Relaxed structures: Fm-3m PbF2(111) on P43212 SiO2(100)

4 cells of PbF2(111) on 1 of SiO2(100), with [1-21] along [010]; the film is strained by +4.2% and +3.1% in the plane and −3.6% along its normal. The learned potential PET-MAD placed the film on the substrate, for up to three pairs of terminations. DFT then relaxed up to 6 Å on each side of the interface, with the rest of the substrate held and the rest of the film rigid, and the same atoms of each slab alone.

The interface (48 F, 60 O, 24 Pb and 30 Si atoms), relaxed in r2SCAN+rVV10:
162
Lattice="7.5179 0 0 0 8.595 0 0 0 50.4" pbc="T T F"
O 1.746 5.461 6.541
O 6.848 4.099 6.856
O 4.313 3.102 6.98
O 6.263 0.838 7.129
Si 3.008 2.274 7.37
O 1.6 2.917 7.367
Si 0.925 4.5 7.383
Si 5.441 4.102 7.506
O 3.165 0.785 7.778
Si 6.784 0.25 8.46
O 4.909 5.172 8.499
O 0.836 8.269 8.565
Si 2.357 8.466 8.95
O 0.649 4.699 8.976
O 3.238 7.124 9.02
O 5.908 7.562 9.095
Si 4.71 6.573 9.396
O 6.763 1.399 9.652
O 2.578 0.732 10.307
Si 0.804 4.277 10.519
O 2.097 3.292 10.685
O 4.579 2.41 10.785
Si 6.193 2.159 10.921
O 4.678 6.044 10.913
O 6.941 3.594 11.018
Si 3.033 2.043 11.14
O 1.006 5.618 11.376
O 6.575 1.347 12.25
Si 4.401 6.446 12.455
O 2.878 1.724 12.704
Si 1.319 6.456 12.714
O 2.869 6.871 12.694
O 5.306 7.718 12.838
O 0.436 7.793 12.756
Si 6.617 0.01 13.133
O 4.783 5.174 13.361
O 1.024 5.569 14.026
Si 2.858 2.139 14.254
O 1.547 3.026 14.549
O 4.195 2.951 14.63
O 6.638 0.425 14.683
O 6.628 3.872 14.693
Si 5.078 4.288 14.672
Si 0.642 4.298 14.931
O 2.817 0.802 15.137
O 4.701 5.1 16.009
Si 6.876 0 16.214
O 0.88 4.723 16.463
O 3.323 7.248 16.515
O 0.89 8.17 16.453
Si 2.44 8.585 16.473
O 5.971 7.323 16.597
Si 4.659 6.437 16.892
O 6.494 1.272 17.119
O 2.735 0.877 17.785
Si 0.9 4.307 18.013
O 2.212 3.421 18.308
Si 6.199 2.158 18.431
O 7.082 3.495 18.389
O 4.639 6.021 18.442
O 4.649 2.574 18.451
Si 3.117 2.149 18.69
O 0.942 5.644 18.896
O 6.562 1.275 19.729
Si 4.37 6.43 19.975
O 2.889 1.709 20.209
O 2.85 6.894 20.197
Si 1.319 6.39 20.284
O 0.419 7.719 20.397
O 5.314 7.645 20.461
Si 6.613 8.585 20.69
O 4.641 5.097 20.84
O 1.137 5.463 21.593
Si 2.906 2.079 21.765
O 6.707 3.751 21.807
Si 5.18 4.161 22.023
O 1.624 2.941 22.147
O 6.644 0.546 22.201
O 4.271 2.845 22.158
O 2.898 0.672 22.548
Si 0.625 4.179 22.474
O 5.073 4.973 23.438
O 3.307 6.888 23.59
Si 6.935 0.107 23.729
Si 2.462 8.261 23.693
O 0.898 7.984 23.783
O 0.508 4.413 24.041
O 5.89 7.471 24.041
Si 4.739 6.38 24.123
O 6.805 1.259 24.809
F 2.952 0.304 25.076
Pb 6.646 3.47 25.546
F 4.596 6.029 25.675
F 0.829 3.948 26.995
Pb 2.017 6.09 27.052
Pb 5.917 8.56 27.12
Pb 2.554 2.07 27.163
F 4.914 1.961 27.621
F 0.209 1.216 27.71
F 3.366 4.291 27.718
F 7.389 6.616 27.717
F 3.242 8.271 27.741
F 2.182 6.207 29.316
F 2.336 2.007 29.404
F 5.871 8.414 29.434
F 6.024 4.126 29.701
Pb 7.191 2.035 30.157
Pb 3.652 4.12 30.197
Pb 7.227 6.196 30.207
Pb 3.43 8.4 30.213
F 4.74 1.967 30.96
F 0.981 4.116 30.96
F 4.74 6.265 30.96
F 0.981 8.414 30.96
F 7.242 1.971 32.693
F 3.483 4.12 32.693
F 7.242 6.268 32.693
F 3.483 8.417 32.693
Pb 4.735 1.969 33.468
Pb 0.976 4.118 33.468
Pb 4.735 6.266 33.468
Pb 0.976 8.415 33.468
F 2.234 1.967 34.238
F 5.993 4.116 34.238
F 2.234 6.265 34.238
F 5.993 8.414 34.238
F 4.736 1.971 35.972
F 0.977 4.12 35.972
F 4.736 6.268 35.972
F 0.977 8.417 35.972
Pb 2.229 1.969 36.746
Pb 5.987 4.118 36.746
Pb 2.229 6.266 36.746
Pb 5.987 8.415 36.746
F 7.246 1.967 37.517
F 3.487 4.116 37.517
F 7.246 6.265 37.517
F 3.487 8.414 37.517
F 2.23 1.971 39.25
F 5.989 4.12 39.25
F 2.23 6.268 39.25
F 5.989 8.417 39.25
Pb 7.245 1.974 40.049
Pb 3.486 4.122 40.049
Pb 7.245 6.271 40.049
Pb 3.486 8.42 40.049
F 4.739 1.971 40.924
F 0.981 4.12 40.924
F 4.739 6.269 40.924
F 0.981 8.418 40.924
F 7.23 1.978 42.448
F 3.471 4.127 42.448
F 7.23 6.275 42.448
F 3.471 8.424 42.448
Pb 4.741 1.968 43.299
Pb 0.982 4.117 43.299
Pb 4.741 6.266 43.299
Pb 0.982 8.415 43.299
F 2.221 1.979 43.762
F 5.98 4.128 43.762
F 2.221 6.277 43.762
F 5.98 8.426 43.762

The strained slab of Fm-3m PbF2(111) alone (48 F and 24 Pb atoms), relaxed in r2SCAN+rVV10:
72
Lattice="7.5179 0 0 0 8.595 0 0 0 30.72" pbc="T T F"
F 4.682 1.659 6.763
F 0.926 3.808 6.752
F 4.685 5.958 6.761
F 0.924 8.106 6.765
Pb 7.165 1.652 7.198
Pb 3.408 3.802 7.207
Pb 7.167 5.951 7.203
Pb 3.403 8.099 7.202
F 2.18 1.656 8.033
F 5.944 3.806 8.035
F 2.182 5.957 8.034
F 5.942 8.105 8.028
F 7.191 1.657 9.558
F 3.434 3.807 9.566
F 7.191 5.952 9.563
F 3.429 8.104 9.563
Pb 2.172 1.658 10.429
Pb 5.934 3.805 10.431
Pb 2.172 5.955 10.429
Pb 5.931 8.103 10.426
F 4.678 1.654 11.214
F 0.919 3.803 11.214
F 4.678 5.952 11.214
F 0.919 8.101 11.214
F 2.176 1.658 12.947
F 5.935 3.807 12.947
F 2.176 5.955 12.947
F 5.935 8.104 12.947
Pb 4.683 1.656 13.722
Pb 0.924 3.805 13.722
Pb 4.683 5.953 13.722
Pb 0.924 8.102 13.722
F 7.184 1.654 14.493
F 3.425 3.803 14.493
F 7.184 5.952 14.493
F 3.425 8.101 14.493
F 4.682 1.658 16.226
F 0.923 3.807 16.226
F 4.682 5.955 16.226
F 0.923 8.104 16.226
Pb 7.189 1.656 17.001
Pb 3.43 3.805 17.001
Pb 7.189 5.953 17.001
Pb 3.43 8.102 17.001
F 2.172 1.654 17.771
F 5.931 3.803 17.771
F 2.172 5.952 17.771
F 5.931 8.101 17.771
F 7.188 1.658 19.505
F 3.429 3.807 19.505
F 7.188 5.955 19.505
F 3.429 8.104 19.505
Pb 2.173 1.661 20.303
Pb 5.932 3.81 20.303
Pb 2.173 5.958 20.303
Pb 5.932 8.107 20.303
F 4.678 1.658 21.178
F 0.92 3.807 21.178
F 4.678 5.956 21.178
F 0.92 8.105 21.178
F 2.188 1.665 22.702
F 5.947 3.814 22.702
F 2.188 5.962 22.702
F 5.947 8.111 22.702
Pb 4.677 1.655 23.553
Pb 0.918 3.804 23.553
Pb 4.677 5.953 23.553
Pb 0.918 8.101 23.553
F 7.197 1.666 24.016
F 3.438 3.815 24.016
F 7.197 5.964 24.016
F 3.438 8.113 24.016

The interface (48 F, 60 O, 24 Pb and 30 Si atoms), relaxed in r2SCAN+rVV10:
162
Lattice="7.5179 0 0 0 8.595 0 0 0 50.4" pbc="T T F"
O 5.425 8.326 6.721
O 2.884 1.712 6.945
O 6.811 2.144 7.13
O 0.409 8.173 7.301
Si 6.628 0.675 7.507
Si 4.539 7.324 7.542
O 2.97 7.532 7.641
O 5.07 5.899 7.919
Si 1.45 7.311 8.059
Si 2.995 2.366 8.34
O 1.241 5.816 8.513
O 4.224 3.443 8.55
O 1.683 3.193 8.896
O 6.755 4.186 8.928
Si 5.223 4.587 8.946
O 6.209 0.15 9.079
Si 0.768 4.413 9.283
O 3.239 1.221 9.555
O 1.117 8.314 10.171
O 4.828 5.206 10.377
Si 6.958 0.003 10.523
Si 2.688 0.225 10.654
O 3.623 7.483 10.686
O 0.91 4.816 10.838
O 6.284 7.283 11.207
Si 4.832 6.528 11.278
O 6.717 1.27 11.481
O 2.735 0.877 12.126
Si 0.9 4.307 12.354
O 2.212 3.421 12.649
O 7.082 3.495 12.73
Si 6.199 2.158 12.772
O 4.649 2.574 12.792
O 4.639 6.021 12.783
Si 3.117 2.149 13.031
O 0.942 5.644 13.236
O 6.575 1.347 14.109
Si 4.401 6.446 14.314
O 2.878 1.724 14.562
Si 1.319 6.456 14.573
O 2.869 6.871 14.553
O 0.436 7.793 14.615
O 5.306 7.718 14.697
Si 6.617 0.01 14.991
O 4.783 5.174 15.219
O 1.024 5.569 15.885
Si 2.858 2.139 16.113
O 1.547 3.026 16.407
O 6.638 0.425 16.542
O 4.195 2.951 16.489
Si 5.078 4.288 16.531
O 6.628 3.872 16.551
Si 0.642 4.298 16.79
O 2.817 0.802 16.995
O 4.701 5.1 17.868
Si 6.876 0 18.073
O 0.88 4.723 18.321
O 0.89 8.17 18.312
Si 2.44 8.585 18.332
O 3.323 7.248 18.374
O 5.971 7.323 18.456
Si 4.659 6.437 18.75
O 6.494 1.272 18.978
O 2.738 0.881 19.638
Si 0.912 4.307 19.878
O 4.663 2.626 20.211
O 2.204 3.405 20.232
Si 6.203 2.16 20.298
O 7.092 3.502 20.266
O 4.54 6.043 20.292
Si 3.166 2.144 20.532
O 0.948 5.67 20.738
O 6.501 1.4 21.687
Si 4.355 6.504 21.811
O 3.129 1.629 22.065
Si 1.223 6.508 22.084
O 0.383 7.866 22.108
O 2.812 6.774 22.223
O 5.242 7.781 22.151
Si 6.547 0.057 22.612
O 4.908 5.208 22.612
O 1.343 3.03 23.196
O 0.719 5.621 23.374
Si 2.7 2.149 23.525
Si 0.505 4.146 23.942
Si 4.98 4.338 23.924
O 3.846 3.231 24.038
O 6.469 3.744 24.118
O 6.498 0.303 24.177
O 2.418 1.098 24.661
F 4.742 5.345 25.156
F 1.062 4.155 25.453
Pb 7.182 1.223 26.06
Pb 3.373 8.5 26.312
F 4.831 1.755 26.482
F 1.059 7.963 26.5
Pb 3.483 3.658 27.044
Pb 7.246 6.082 26.964
F 6.074 8.107 27.392
F 2.34 1.599 27.553
F 5.678 4.224 27.657
F 1.923 5.568 27.663
F 7.207 6.089 29.219
F 3.415 8.085 29.247
F 3.449 3.715 29.328
F 7.161 1.66 29.38
Pb 5.838 8.209 29.999
Pb 2.054 1.573 30.051
Pb 5.996 3.742 30.073
Pb 2.251 6.028 30.06
F 4.673 1.658 30.817
F 0.915 3.807 30.817
F 4.673 5.956 30.817
F 0.915 8.105 30.817
F 2.172 1.662 32.55
F 5.931 3.811 32.55
F 2.172 5.959 32.55
F 5.931 8.108 32.55
Pb 4.679 1.66 33.325
Pb 0.92 3.809 33.325
Pb 4.679 5.957 33.325
Pb 0.92 8.106 33.325
F 7.179 1.658 34.095
F 3.421 3.807 34.095
F 7.179 5.956 34.095
F 3.421 8.105 34.095
F 4.678 1.662 35.829
F 0.919 3.811 35.829
F 4.678 5.959 35.829
F 0.919 8.108 35.829
Pb 7.185 1.66 36.603
Pb 3.426 3.809 36.603
Pb 7.185 5.957 36.603
Pb 3.426 8.106 36.603
F 2.167 1.658 37.374
F 5.926 3.807 37.374
F 2.167 5.956 37.374
F 5.926 8.105 37.374
F 7.184 1.662 39.107
F 3.425 3.811 39.107
F 7.184 5.959 39.107
F 3.425 8.108 39.107
Pb 2.169 1.665 39.906
Pb 5.928 3.813 39.906
Pb 2.169 5.962 39.906
Pb 5.928 8.111 39.906
F 4.674 1.662 40.781
F 0.915 3.811 40.781
F 4.674 5.96 40.781
F 0.915 8.109 40.781
F 2.184 1.669 42.305
F 5.942 3.818 42.305
F 2.184 5.966 42.305
F 5.942 8.115 42.305
Pb 4.672 1.659 43.156
Pb 0.913 3.808 43.156
Pb 4.672 5.957 43.156
Pb 0.913 8.105 43.156
F 7.193 1.67 43.619
F 3.434 3.819 43.619
F 7.193 5.968 43.619
F 3.434 8.117 43.619

The interface (48 F, 60 O, 24 Pb and 30 Si atoms), relaxed in r2SCAN+rVV10:
162
Lattice="7.5179 0 0 0 8.595 0 0 0 53.76" pbc="T T F"
O 2.363 1.646 7.338
O 0.344 5.317 8.627
Si 2.655 2.179 8.749
O 3.985 3.268 8.857
O 1.492 2.935 9.621
Si 5.07 3.917 9.733
Si 0.487 4.215 9.672
O 3.174 1.035 9.875
O 6.514 3.356 9.9
O 4.632 5.143 10.624
O 1.018 8.228 10.781
Si 2.584 0.151 11.049
O 0.75 4.811 11.205
O 6.08 7.23 11.248
O 3.426 7.381 11.222
Si 7.086 8.416 11.291
Si 4.66 6.444 11.566
O 6.59 1.172 11.891
O 2.537 0.893 12.486
Si 0.85 4.33 12.7
O 4.608 2.448 13.014
O 2.175 3.454 13.045
O 7.021 3.517 13.128
O 4.672 6.048 13.116
Si 6.183 2.169 13.156
Si 3.042 2.141 13.373
O 0.903 5.67 13.591
O 6.575 1.347 14.462
Si 4.401 6.446 14.667
O 2.878 1.724 14.915
Si 1.319 6.456 14.926
O 2.869 6.871 14.906
O 5.306 7.718 15.05
O 0.436 7.793 14.968
Si 6.617 0.01 15.345
O 4.783 5.174 15.572
O 1.024 5.569 16.238
Si 2.858 2.139 16.466
O 1.547 3.026 16.76
O 4.195 2.951 16.842
O 6.638 0.425 16.895
O 6.628 3.872 16.904
Si 5.078 4.288 16.884
Si 0.642 4.298 17.143
O 2.817 0.802 17.348
O 4.701 5.1 18.221
Si 6.876 0 18.426
O 0.88 4.723 18.674
O 3.323 7.248 18.727
O 0.89 8.17 18.665
Si 2.44 8.585 18.685
O 5.971 7.323 18.809
Si 4.659 6.437 19.103
O 6.494 1.272 19.331
O 2.735 0.877 19.997
Si 0.9 4.307 20.224
O 2.212 3.421 20.519
Si 6.199 2.158 20.643
O 7.082 3.495 20.601
O 4.649 2.574 20.663
O 4.639 6.021 20.654
Si 3.117 2.149 20.902
O 0.942 5.644 21.107
O 6.63 1.361 21.965
Si 4.494 6.431 22.211
O 2.773 1.716 22.411
Si 1.359 6.466 22.43
O 2.931 6.755 22.506
O 5.359 7.749 22.512
O 0.489 7.793 22.506
Si 6.664 0.04 22.907
O 5.001 5.156 23.062
O 0.99 5.463 23.691
Si 2.924 2.029 23.982
O 4.263 2.881 24.158
Si 0.557 4.104 24.316
O 6.722 0.533 24.409
O 1.613 2.969 24.415
Si 5.006 4.279 24.429
O 6.594 3.852 24.692
O 2.874 0.703 24.825
O 6.003 6.963 25.583
O 4.35 4.995 25.665
O 0.935 7.815 25.834
Si 6.87 8.341 25.89
Si 2.387 8.42 26.12
O 3.456 7.281 26.359
Si 4.798 6.358 26.53
O 6.465 0.603 27.11
F 2.344 0.844 27.329
O 5.164 6.039 28
Pb 7.148 1.193 29.6
Pb 3.68 3.519 29.618
F 6.271 3.487 29.554
F 2.334 5.519 29.577
Pb 7.127 5.674 29.58
Pb 3.718 7.49 29.724
F 4.694 1.319 30.294
F 1.485 2.814 30.334
F 1.378 8.108 30.319
F 6.153 7.686 30.393
F 4.8 5.45 30.509
F 3.632 3.432 31.916
F 7.383 5.448 31.881
F 3.584 7.595 32.044
F 7.26 1.261 32.078
Pb 1.108 3.338 32.733
Pb 1.064 7.703 32.73
Pb 4.867 1.194 32.796
Pb 4.846 5.511 32.911
F 2.333 1.209 33.566
F 6.092 3.358 33.566
F 2.333 5.507 33.566
F 6.092 7.656 33.566
F 4.835 1.213 35.3
F 1.076 3.362 35.3
F 4.835 5.51 35.3
F 1.076 7.659 35.3
Pb 2.328 1.211 36.074
Pb 6.086 3.36 36.074
Pb 2.328 5.508 36.074
Pb 6.086 7.657 36.074
F 7.345 1.209 36.845
F 3.586 3.358 36.845
F 7.345 5.507 36.845
F 3.586 7.656 36.845
F 2.329 1.213 38.578
F 6.088 3.362 38.578
F 2.329 5.51 38.578
F 6.088 7.659 38.578
Pb 7.339 1.211 39.353
Pb 3.58 3.36 39.353
Pb 7.339 5.508 39.353
Pb 3.58 7.657 39.353
F 4.839 1.209 40.123
F 1.08 3.358 40.123
F 4.839 5.507 40.123
F 1.08 7.656 40.123
F 7.341 1.213 41.857
F 3.582 3.362 41.857
F 7.341 5.51 41.857
F 3.582 7.659 41.857
Pb 4.837 1.216 42.655
Pb 1.079 3.365 42.655
Pb 4.837 5.513 42.655
Pb 1.079 7.662 42.655
F 2.332 1.213 43.53
F 6.091 3.362 43.53
F 2.332 5.511 43.53
F 6.091 7.66 43.53
F 4.823 1.22 45.054
F 1.064 3.369 45.054
F 4.823 5.517 45.054
F 1.064 7.666 45.054
Pb 2.334 1.21 45.905
Pb 6.093 3.359 45.905
Pb 2.334 5.508 45.905
Pb 6.093 7.657 45.905
F 7.332 1.221 46.368
F 3.573 3.37 46.368
F 7.332 5.519 46.368
F 3.573 7.668 46.368
